Relaxed structures from a DFT study of Os on Ge's site in Ge (Fd-3m); at the measured lattice

They can include metastable forms, forms that only their symmetry keeps from distorting, and reference structures, such as a clean host or a free molecule. Many lattices were held, and may come from another functional. Learned potentials proposed many of the starting structures, and made any amorphous part.

A supercell with the defect (215 Ge and 1 Os atoms), relaxed in r2SCAN:
216
Lattice="-16.9712 0.0001 0 -0.0001 16.9732 0 0 0 -16.9735" pbc="T T T"
Ge -16.266 0.706 -16.267
Ge -10.608 0.706 -16.267
Ge -4.95 0.708 -16.266
Ge -13.437 3.535 -16.266
Ge -7.776 3.539 -16.267
Ge -2.121 3.537 -16.267
Ge -16.264 6.365 -16.261
Ge -10.607 6.365 -16.266
Ge -4.943 6.372 -16.266
Ge -13.434 9.192 -16.264
Ge -7.777 9.195 -16.267
Ge -2.066 9.249 -16.321
Ge -16.304 11.983 -16.302
Ge -10.609 12.02 -16.267
Ge -4.95 12.023 -16.261
Ge -13.439 14.848 -16.265
Ge -7.78 14.85 -16.266
Ge -2.124 14.853 -16.264
Ge -12.021 2.122 -14.853
Ge -6.363 2.123 -14.853
Ge -0.706 2.123 -14.854
Ge -14.848 4.95 -14.851
Ge -9.191 4.952 -14.853
Ge -3.534 4.953 -14.854
Ge -12.019 7.779 -14.851
Ge -6.362 7.781 -14.854
Ge -0.705 7.79 -14.863
Ge -14.857 10.6 -14.859
Ge -9.192 10.609 -14.854
Ge -3.525 10.611 -14.863
Ge -12.022 13.436 -14.854
Ge -6.365 13.438 -14.851
Ge -0.715 13.43 -14.859
Ge -14.851 16.265 -14.854
Ge -9.193 16.267 -14.853
Ge -3.536 16.268 -14.851
Ge -13.437 0.705 -13.438
Ge -7.779 0.707 -13.438
Ge -2.122 0.708 -13.438
Ge -16.266 3.536 -13.437
Ge -10.607 3.536 -13.438
Ge -4.95 3.537 -13.438
Ge -13.437 6.365 -13.437
Ge -7.778 6.365 -13.438
Ge -2.122 6.372 -13.444
Ge -16.264 9.189 -13.437
Ge -10.607 9.194 -13.438
Ge -4.943 9.193 -13.444
Ge -13.442 12.025 -13.44
Ge -7.779 12.021 -13.437
Ge -2.127 12.023 -13.437
Ge -16.263 14.846 -13.44
Ge -10.609 14.851 -13.438
Ge -4.95 14.851 -13.437
Ge -14.85 2.123 -12.024
Ge -9.192 2.123 -12.024
Ge -3.535 2.124 -12.024
Ge -12.02 4.952 -12.024
Ge -6.363 4.952 -12.024
Ge -0.707 4.957 -12.029
Ge -14.848 7.779 -12.022
Ge -9.191 7.781 -12.024
Ge -3.534 7.781 -12.025
Ge -12.024 10.606 -12.027
Ge -6.358 10.609 -12.029
Ge -0.706 10.61 -12.028
Ge -14.851 13.437 -12.022
Ge -9.192 13.437 -12.024
Ge -3.537 13.438 -12.022
Ge -12.021 16.266 -12.024
Ge -6.364 16.267 -12.024
Ge -0.71 16.264 -12.027
Ge -16.263 0.705 -10.609
Ge -10.608 0.707 -10.608
Ge -4.95 0.707 -10.608
Ge -13.436 3.535 -10.608
Ge -7.779 3.536 -10.608
Ge -2.121 3.539 -10.611
Ge -16.266 6.365 -10.608
Ge -10.607 6.365 -10.608
Ge -4.95 6.365 -10.609
Ge -13.437 9.194 -10.607
Ge -7.776 9.194 -10.611
Ge -2.121 9.195 -10.61
Ge -16.267 12.02 -10.608
Ge -10.61 12.024 -10.609
Ge -4.951 12.021 -10.608
Ge -13.436 14.851 -10.608
Ge -7.779 14.851 -10.608
Ge -2.122 14.85 -10.607
Ge -12.021 2.122 -9.194
Ge -6.364 2.122 -9.195
Ge -0.71 2.124 -9.197
Ge -14.85 4.952 -9.195
Ge -9.192 4.951 -9.195
Ge -3.535 4.952 -9.196
Ge -12.02 7.78 -9.194
Ge -6.363 7.78 -9.196
Ge -0.706 7.782 -9.195
Ge -14.85 10.609 -9.194
Ge -9.19 10.606 -9.197
Ge -3.534 10.609 -9.195
Ge -12.021 13.437 -9.194
Ge -6.363 13.437 -9.195
Ge -0.706 13.437 -9.194
Ge -14.85 16.266 -9.194
Ge -9.192 16.266 -9.194
Ge -3.535 16.267 -9.194
Ge -13.436 0.707 -7.779
Ge -7.779 0.707 -7.779
Ge -2.121 0.706 -7.778
Ge -16.263 3.537 -7.777
Ge -10.608 3.536 -7.779
Ge -4.95 3.535 -7.78
Ge -13.437 6.365 -7.778
Ge -7.779 6.365 -7.779
Ge -2.122 6.365 -7.78
Ge -16.266 9.194 -7.778
Ge -10.608 9.195 -7.778
Ge -4.95 9.193 -7.78
Ge -13.437 12.022 -7.778
Ge -7.778 12.024 -7.777
Ge -2.121 12.02 -7.778
Ge -16.265 14.85 -7.778
Ge -10.608 14.851 -7.779
Ge -4.95 14.85 -7.778
Ge -14.85 2.122 -6.365
Ge -9.192 2.122 -6.365
Ge -3.535 2.122 -6.366
Ge -12.021 4.951 -6.365
Ge -6.363 4.951 -6.366
Ge -0.71 4.955 -6.363
Ge -14.851 7.782 -6.364
Ge -9.193 7.78 -6.366
Ge -3.536 7.779 -6.367
Ge -12.022 10.609 -6.364
Ge -6.36 10.605 -6.363
Ge -0.705 10.61 -6.362
Ge -14.849 13.438 -6.365
Ge -9.193 13.437 -6.365
Ge -3.534 13.436 -6.364
Ge -12.021 16.266 -6.365
Ge -6.364 16.266 -6.365
Ge -0.706 16.265 -6.364
Ge -2.124 9.191 -4.952
Ge -16.265 0.706 -4.949
Ge -10.608 0.707 -4.95
Ge -4.95 0.705 -4.949
Ge -13.436 3.535 -4.95
Ge -7.779 3.535 -4.95
Ge -2.122 3.535 -4.949
Ge -16.263 6.368 -4.945
Ge -10.609 6.365 -4.949
Ge -4.951 6.364 -4.95
Ge -13.439 9.193 -4.947
Ge -7.78 9.194 -4.949
Ge -16.263 12.024 -4.948
Ge -10.609 12.022 -4.949
Ge -4.947 12.024 -4.945
Ge -2.122 14.848 -4.947
Ge -13.437 14.851 -4.95
Ge -7.779 14.851 -4.95
Ge -12.021 2.122 -3.536
Ge -6.363 2.123 -3.535
Ge -0.706 2.122 -3.536
Ge -3.537 4.95 -3.537
Ge -14.851 4.95 -3.536
Ge -9.192 4.952 -3.536
Ge -12.022 7.782 -3.535
Ge -6.365 7.778 -3.537
Ge -0.715 7.786 -3.529
Ge -14.857 10.609 -3.529
Ge -9.193 10.609 -3.536
Ge -3.529 10.6 -3.529
Ge -12.021 13.438 -3.537
Ge -6.364 13.436 -3.535
Ge -0.706 13.43 -3.529
Ge -14.849 16.266 -3.537
Ge -9.193 16.266 -3.536
Ge -3.533 16.265 -3.535
Ge -13.437 0.706 -2.121
Ge -7.778 0.705 -2.123
Ge -2.121 0.705 -2.12
Ge -16.267 3.536 -2.119
Ge -10.61 3.537 -2.123
Ge -4.95 3.536 -2.12
Ge -13.442 6.368 -2.123
Ge -7.779 6.365 -2.12
Ge -2.126 6.364 -2.122
Ge -16.305 9.23 -2.081
Ge -10.609 9.194 -2.12
Ge -4.95 9.188 -2.122
Ge -13.438 12.024 -2.123
Ge -7.779 12.02 -2.119
Ge -2.085 11.982 -2.081
Ge -16.262 14.849 -2.123
Ge -4.947 14.845 -2.123
Ge -10.609 14.85 -2.121
Ge -14.85 2.122 -0.708
Ge -9.19 2.124 -0.705
Ge -3.534 2.123 -0.708
Ge -12.024 4.955 -0.705
Ge -6.358 4.957 -0.708
Ge -0.706 4.956 -0.708
Ge -14.857 7.787 -0.699
Ge -9.192 7.782 -0.708
Ge -3.524 7.79 -0.71
Ge -12.024 10.61 -0.709
Ge -6.359 10.609 -0.708
Os -0.695 10.62 -0.718
Ge -14.857 13.43 -0.708
Ge -9.193 13.437 -0.708
Ge -3.529 13.43 -0.699
Ge -12.022 16.265 -0.708
Ge -6.36 16.264 -0.705
Ge -0.705 16.263 -0.709
